Relaxed structures: Fm-3m Ni(100) on Pnma Ca2Si(001)

6 cells of Ni(100) on 1 of Ca2Si(001), with [011] along [010]; the film is strained by +3.1% and −2.0% in the plane and −0.6% along its normal. The learned potential PET-MAD placed the film on the substrate, for up to three pairs of terminations. DFT then relaxed up to 6 Å on each side of the interface, with the rest of the substrate held and the rest of the film rigid, and the same atoms of each slab alone.

The interface (20 Ca, 42 Ni and 10 Si atoms), relaxed in r2SCAN+rVV10:
72
Lattice="4.809 0 0 0 7.5898 0 0 0 46.08" pbc="T T F"
Ca 3.606 3.542 6.63
Si 1.2 1.941 7.26
Ca 1.194 6.577 7.275
Ca 3.605 1.074 8.749
Si 3.599 5.679 8.904
Ca 1.201 3.678 9.653
Ca 1.206 7.482 10.922
Si 3.607 1.921 11.594
Ca 3.607 4.967 11.855
Ca 1.202 2.623 13.207
Si 1.202 5.669 13.467
Ca 3.607 0.145 14.138
Ca 3.607 3.94 15.423
Si 1.202 1.874 16.093
Ca 1.202 6.418 16.354
Ca 3.607 1.172 17.706
Si 3.607 5.716 17.966
Ca 1.202 3.65 18.637
Ca 1.202 7.444 19.922
Si 3.607 1.921 20.593
Ca 3.607 4.967 20.853
Ca 1.202 2.623 22.205
Si 1.202 5.669 22.466
Ca 3.608 0.14 23.155
Ca 3.608 3.973 24.24
Si 1.202 1.7 24.882
Ca 1.204 6.557 25.898
Ca 3.608 1.11 26.843
Ca 1.204 3.48 27.108
Si 3.61 5.692 27.556
Ni 0.021 7.087 29.022
Ni 2.39 7.087 29.022
Ni 0.005 2.023 29.229
Ni 2.407 2.023 29.229
Ni 2.419 4.569 29.174
Ni 4.802 4.569 29.175
Ni 1.206 0.719 30.812
Ni 3.611 0.705 30.819
Ni 1.206 5.839 30.83
Ni 3.611 5.869 30.849
Ni 1.206 3.317 30.859
Ni 3.611 3.303 30.855
Ni 0.003 2.016 32.546
Ni 2.41 2.016 32.546
Ni 0.004 4.567 32.559
Ni 2.408 4.567 32.559
Ni 0.007 7.089 32.564
Ni 2.405 7.089 32.564
Ni 1.206 0.763 34.282
Ni 3.611 0.763 34.282
Ni 1.206 3.293 34.282
Ni 3.611 3.293 34.282
Ni 1.206 5.823 34.282
Ni 3.611 5.823 34.282
Ni 0.004 2.028 36.005
Ni 2.408 2.028 36.005
Ni 0.004 4.558 36.005
Ni 2.408 4.558 36.005
Ni 0.004 7.088 36.005
Ni 2.408 7.088 36.005
Ni 1.206 0.763 37.729
Ni 3.611 0.763 37.729
Ni 1.206 3.293 37.729
Ni 3.611 3.293 37.729
Ni 1.206 5.823 37.729
Ni 3.611 5.823 37.729
Ni 0.004 2.028 39.452
Ni 2.408 2.028 39.452
Ni 0.004 4.558 39.452
Ni 2.408 4.558 39.452
Ni 0.004 7.088 39.452
Ni 2.408 7.088 39.452

The slab of Pnma Ca2Si(001) alone (20 Ca and 10 Si atoms), relaxed in r2SCAN+rVV10:
30
Lattice="4.809 0 0 0 7.5898 0 0 0 34.56" pbc="T T F"
Ca 3.606 3.542 6.884
Si 1.2 1.941 7.514
Ca 1.194 6.577 7.529
Ca 3.605 1.074 9.002
Si 3.599 5.679 9.158
Ca 1.201 3.678 9.907
Ca 1.206 7.482 11.176
Si 3.607 1.921 11.848
Ca 3.607 4.967 12.108
Ca 1.202 2.623 13.461
Si 1.202 5.669 13.721
Ca 3.607 0.145 14.392
Ca 3.607 3.94 15.677
Si 1.202 1.874 16.347
Ca 1.202 6.418 16.608
Ca 3.607 1.172 17.96
Si 3.607 5.716 18.22
Ca 1.202 3.65 18.891
Ca 1.202 7.444 20.176
Si 3.607 1.921 20.846
Ca 3.607 4.967 21.107
Ca 1.202 2.623 22.459
Si 1.202 5.669 22.72
Ca 3.607 0.112 23.376
Ca 3.604 3.915 24.67
Si 1.198 1.926 25.431
Ca 1.199 6.519 25.565
Ca 3.602 1.032 27.058
Si 3.603 5.643 27.059
Ca 1.198 4.071 27.704

The strained slab of Fm-3m Ni(100) alone (42 Ni atoms), relaxed in r2SCAN+rVV10:
42
Lattice="4.809 0 0 0 7.5898 0 0 0 24" pbc="T T F"
Ni 0.005 2.026 6.874
Ni 2.41 2.026 6.874
Ni 0.005 4.556 6.874
Ni 2.41 4.556 6.874
Ni 0.005 7.086 6.874
Ni 2.41 7.086 6.874
Ni 1.207 0.761 8.535
Ni 3.612 0.761 8.535
Ni 1.207 3.291 8.535
Ni 3.612 3.291 8.535
Ni 1.207 5.821 8.535
Ni 3.612 5.821 8.535
Ni 0.005 2.026 10.277
Ni 2.41 2.026 10.277
Ni 0.005 4.556 10.277
Ni 2.41 4.556 10.277
Ni 0.005 7.086 10.278
Ni 2.41 7.086 10.278
Ni 1.207 0.761 12
Ni 3.612 0.761 12
Ni 1.207 3.291 12
Ni 3.612 3.291 12
Ni 1.207 5.821 12
Ni 3.612 5.821 12
Ni 0.005 2.026 13.723
Ni 2.41 2.026 13.723
Ni 0.005 4.556 13.723
Ni 2.41 4.556 13.723
Ni 0.005 7.086 13.723
Ni 2.41 7.086 13.723
Ni 1.207 0.761 15.447
Ni 3.612 0.761 15.447
Ni 1.207 3.291 15.447
Ni 3.612 3.291 15.447
Ni 1.207 5.821 15.447
Ni 3.612 5.821 15.447
Ni 0.005 2.026 17.17
Ni 2.41 2.026 17.17
Ni 0.005 4.556 17.17
Ni 2.41 4.556 17.17
Ni 0.005 7.086 17.17
Ni 2.41 7.086 17.17
